Relaxed surfaces of Gd2Ti2O7 (Fd-3m)

Miller indices refer to the conventional cell with roughly a = 10.2 Å. A slab's termination, or an adsorbate's site, needn't be the most stable one. Unless it was free, the lattice is the bulk crystal's, which may come from another functional.

A (110) slab (12 Gd, 42 O and 12 Ti atoms), relaxed in r2SCAN with the first 34 atoms held:
66
Lattice="7.1967 0 0 0 10.1777 0 0 0 26.1751" pbc="T T F"
O 3.94 3.817 9.697
O 6.855 3.817 9.697
O 0.341 6.361 9.697
O 3.257 6.361 9.697
Gd 1.799 2.544 10.038
Ti 5.398 2.544 10.038
Ti 1.799 7.633 10.038
Gd 5.398 7.633 10.038
O 3.94 1.272 10.38
O 6.855 1.272 10.38
O 0.341 8.905 10.38
O 3.257 8.905 10.38
Ti 0 0 11.838
Ti 3.598 0 11.838
O 1.799 0.789 11.838
O 5.398 3.334 11.838
O 1.799 3.817 11.838
Gd 0 5.089 11.838
Gd 3.598 5.089 11.838
O 5.398 6.361 11.838
O 1.799 6.844 11.838
O 5.398 9.388 11.838
O 3.94 1.272 13.295
O 6.855 1.272 13.295
O 0.341 8.905 13.295
O 3.257 8.905 13.295
Gd 1.799 2.544 13.637
Ti 5.398 2.544 13.637
Ti 1.799 7.633 13.637
Gd 5.398 7.633 13.637
O 3.94 3.817 13.978
O 6.855 3.817 13.978
O 0.341 6.361 13.978
O 3.257 6.361 13.978
O 0.266 8.753 6.196
O 3.317 8.773 6.193
Gd 5.417 7.365 6.519
Ti 1.806 7.823 6.576
O 0.348 6.221 6.803
O 3.242 6.236 6.808
O 5.397 5.719 8.173
O 5.397 8.72 8.174
Gd 3.631 0.062 8.27
Gd 7.161 0.064 8.268
O 1.798 1.202 8.273
O 5.397 1.527 8.257
O 1.801 4.343 8.284
Ti 0.115 5.19 8.31
Ti 3.488 5.195 8.308
O 1.8 8.384 8.31
Gd 3.633 0.064 15.404
Gd 7.162 0.063 15.408
O 1.799 1.201 15.402
O 5.397 1.528 15.418
O 1.798 4.343 15.39
Ti 0.11 5.195 15.366
Ti 3.484 5.191 15.365
O 1.8 8.383 15.365
O 5.398 5.721 15.5
O 5.397 8.721 15.501
O 0.353 6.231 16.87
O 3.247 6.226 16.869
Ti 1.796 7.823 17.1
Gd 5.388 7.365 17.155
O 0.276 8.768 17.48
O 3.327 8.758 17.481

A (110) slab with H2O added as an adsorbate (12 Gd, 2 H, 43 O and 12 Ti atoms), relaxed in r2SCAN with the first 16 atoms held:
69
Lattice="7.1967 0 0 0 10.1777 0 0 0 26.1751" pbc="T T F"
O 0.266 8.753 6.197
O 3.317 8.773 6.193
Gd 5.417 7.365 6.52
Ti 1.806 7.823 6.577
O 0.348 6.221 6.803
O 3.242 6.236 6.809
O 5.397 5.719 8.174
O 5.397 8.72 8.174
Gd 3.631 0.062 8.271
Gd 7.161 0.064 8.269
O 1.798 1.202 8.274
O 5.397 1.527 8.258
O 1.801 4.343 8.285
Ti 0.115 5.19 8.311
Ti 3.488 5.195 8.309
O 1.8 8.384 8.311
O 3.952 3.737 9.6
O 6.853 3.735 9.604
O 0.33 6.332 9.717
O 3.264 6.338 9.711
Ti 5.399 2.521 9.906
Gd 1.807 2.599 9.892
Gd 5.389 7.605 10.058
Ti 1.793 7.738 10.11
O 3.913 1.262 10.399
O 6.875 1.254 10.396
O 0.32 8.875 10.372
O 3.273 8.881 10.373
Ti 3.594 0.099 11.829
Ti 7.179 0.099 11.841
O 5.406 3.306 11.814
O 5.403 6.274 11.827
O 1.792 6.83 11.841
O 5.39 9.343 11.824
O 1.795 0.64 11.859
O 1.804 3.699 11.884
Gd 3.693 4.849 11.904
Gd 7.12 4.857 11.858
O 3.936 1.218 13.317
O 6.832 1.214 13.302
O 0.333 8.853 13.301
O 3.247 8.866 13.297
Ti 1.803 7.694 13.477
Gd 5.383 7.742 13.493
Ti 5.381 2.406 13.913
Gd 1.816 2.548 13.886
O 3.361 6.337 13.934
O 0.251 6.327 13.957
O 3.957 3.712 14.062
O 6.882 3.697 14.074
Ti 0.099 5.151 15.321
O 1.832 4.345 15.424
Ti 3.533 5.241 15.384
O 1.798 8.359 15.364
O 1.777 1.095 15.484
O 5.386 1.447 15.49
O 5.352 8.616 15.502
Gd 3.589 10.08 15.459
Gd 7.179 10.051 15.466
O 5.431 5.336 15.767
O 3.241 6.384 16.783
O 0.447 6.23 16.867
Ti 1.68 7.722 17.028
Gd 5.551 7.222 17.277
O 0.223 8.752 17.41
O 3.114 9.006 17.552
H 3.656 8.774 18.352
O 4.798 7.811 19.202
H 5.056 8.078 20.083

A (110) slab with NH3 added as an adsorbate (12 Gd, 3 H, 1 N, 42 O and 12 Ti atoms), relaxed in r2SCAN with the first 16 atoms held:
70
Lattice="7.1967 0 0 0 10.1777 0 0 0 26.1751" pbc="T T F"
O 0.266 8.753 6.197
O 3.317 8.773 6.193
Gd 5.417 7.365 6.52
Ti 1.806 7.823 6.577
O 0.348 6.221 6.803
O 3.242 6.236 6.809
O 5.397 5.719 8.174
O 5.397 8.72 8.174
Gd 3.631 0.062 8.271
Gd 7.161 0.064 8.269
O 1.798 1.202 8.274
O 5.397 1.527 8.258
O 1.801 4.343 8.285
Ti 0.115 5.19 8.311
Ti 3.488 5.195 8.309
O 1.8 8.384 8.311
O 3.946 3.737 9.606
O 6.849 3.735 9.607
O 0.331 6.338 9.708
O 3.268 6.334 9.714
Ti 5.397 2.521 9.91
Gd 1.798 2.6 9.891
Gd 5.397 7.591 10.045
Ti 1.799 7.739 10.113
O 3.914 1.258 10.398
O 6.881 1.26 10.399
O 0.328 8.881 10.373
O 3.279 8.876 10.371
Ti 3.611 0.098 11.836
Ti 7.194 0.099 11.836
O 5.39 3.302 11.818
O 5.395 6.262 11.82
O 1.799 6.827 11.837
O 5.403 9.343 11.814
O 1.803 0.637 11.868
O 1.796 3.686 11.896
Gd 3.679 4.842 11.883
Gd 7.104 4.835 11.901
O 3.958 1.202 13.317
O 6.852 1.216 13.314
O 3.272 8.846 13.296
O 0.344 8.856 13.29
Ti 1.801 7.69 13.475
Gd 5.413 7.74 13.461
Ti 5.407 2.383 13.942
Gd 1.783 2.525 13.894
O 0.247 6.331 13.942
O 3.333 6.314 13.943
O 3.929 3.682 14.099
O 6.84 3.701 14.089
Ti 3.485 5.167 15.338
O 1.772 4.327 15.426
Ti 0.077 5.222 15.37
O 1.803 8.352 15.352
O 1.819 1.082 15.509
O 5.409 1.415 15.513
O 5.424 8.582 15.485
Gd 0.032 10.023 15.508
Gd 3.607 10.028 15.463
O 5.378 5.381 15.743
O 0.357 6.315 16.841
O 3.192 6.22 16.86
Ti 1.812 7.782 17.061
Gd 5.262 7.214 17.182
O 3.379 8.737 17.448
O 0.413 8.88 17.514
H 6.61 8.516 19.189
N 5.832 7.955 19.56
H 5.117 8.591 19.896
H 6.172 7.421 20.349

A (110) slab (12 Gd, 42 O and 12 Ti atoms), relaxed in r2SCAN with the first 16 atoms held:
66
Lattice="7.1967 0 0 0 10.1777 0 0 0 26.1751" pbc="T T F"
O 0.266 8.753 6.197
O 3.317 8.773 6.193
Gd 5.417 7.365 6.52
Ti 1.806 7.823 6.577
O 0.348 6.221 6.803
O 3.242 6.236 6.809
O 5.397 5.719 8.174
O 5.397 8.72 8.174
Gd 3.631 0.062 8.271
Gd 7.161 0.064 8.269
O 1.798 1.202 8.274
O 5.397 1.527 8.258
O 1.801 4.343 8.285
Ti 0.115 5.19 8.311
Ti 3.488 5.195 8.309
O 1.8 8.384 8.311
O 3.947 3.738 9.608
O 6.852 3.734 9.607
O 0.331 6.335 9.712
O 3.268 6.334 9.714
Ti 5.398 2.519 9.91
Gd 1.8 2.597 9.893
Gd 5.396 7.595 10.045
Ti 1.799 7.743 10.113
O 3.914 1.261 10.4
O 6.877 1.26 10.4
O 0.322 8.881 10.37
O 3.28 8.88 10.368
Ti 3.607 0.101 11.84
Ti 7.188 0.1 11.841
O 5.397 3.309 11.819
O 5.399 6.26 11.817
O 1.798 6.844 11.832
O 5.398 9.342 11.818
O 1.8 0.629 11.86
O 1.801 3.684 11.902
Gd 3.687 4.838 11.882
Gd 7.112 4.839 11.887
O 3.943 1.223 13.312
O 6.852 1.221 13.313
O 0.332 8.86 13.301
O 3.27 8.86 13.303
Ti 1.8 7.7 13.475
Gd 5.397 7.728 13.46
Ti 5.398 2.382 13.946
Gd 1.8 2.534 13.906
O 0.275 6.33 13.927
O 3.325 6.328 13.924
O 3.956 3.699 14.114
O 6.843 3.699 14.111
Ti 0.102 5.212 15.343
Ti 3.501 5.211 15.342
O 1.8 4.339 15.411
O 1.8 8.345 15.36
O 1.8 1.082 15.517
O 5.399 1.405 15.508
O 5.399 8.584 15.475
Gd 0.017 10.023 15.493
Gd 3.583 10.023 15.494
O 5.398 5.498 15.68
O 0.374 6.251 16.858
O 3.224 6.251 16.855
Ti 1.799 7.767 17.075
Gd 5.396 7.263 17.157
O 0.271 8.754 17.46
O 3.328 8.755 17.461
